Relaxed surfaces of TlNb3C2Au2 (P3m1)

Miller indices refer to the conventional cell with roughly a = 3.1 Å, c = 14.3 Å. A slab's termination, or an adsorbate's site, needn't be the most stable one. Unless it was free, the lattice is the bulk crystal's, which may come from another functional.

A (0001) slab (2 Au, 2 C, 3 Nb and 1 Tl atoms), relaxed in RPBE with the first 4 atoms held:
8
Lattice="3.2143 0 0 -1.6072 2.7837 0 0 0 26.7522" pbc="T T F"
C 1.607 0.928 11.064
Nb 0 0 12.414
C 0 1.856 13.746
Nb 1.607 0.928 14.876
Tl 0 0 7.201
Nb 0 1.856 9.956
Au 0 0 17.075
Au 0 1.856 19.285

A (0001) slab (6 Au, 6 C, 9 Nb and 3 Tl atoms), relaxed in RPBE with the first 18 atoms held:
24
Lattice="0 5.5674 0 -4.8215 2.7837 0 0 0 26.7522" pbc="T T F"
Au -3.214 1.856 6.217
Au 0 1.856 6.217
Au -1.607 4.639 6.217
Au 0 0 8.427
Au -1.607 2.784 8.427
Au -3.214 5.567 8.427
Nb -1.607 0.928 10.626
Nb -3.214 3.712 10.626
Nb 0 3.712 10.626
C -3.214 1.856 11.757
C 0 1.856 11.757
C -1.607 4.639 11.757
Nb 0 0 13.088
Nb -1.607 2.784 13.088
Nb -3.214 5.567 13.088
C -1.607 0.928 14.438
C -3.214 3.712 14.438
C 0 3.712 14.438
Nb 0 1.86 15.526
Nb -1.613 4.635 15.524
Nb -3.209 7.419 15.524
Tl -1.619 2.812 18.104
Tl -3.219 5.595 18.105
Tl 0 0.036 19.576
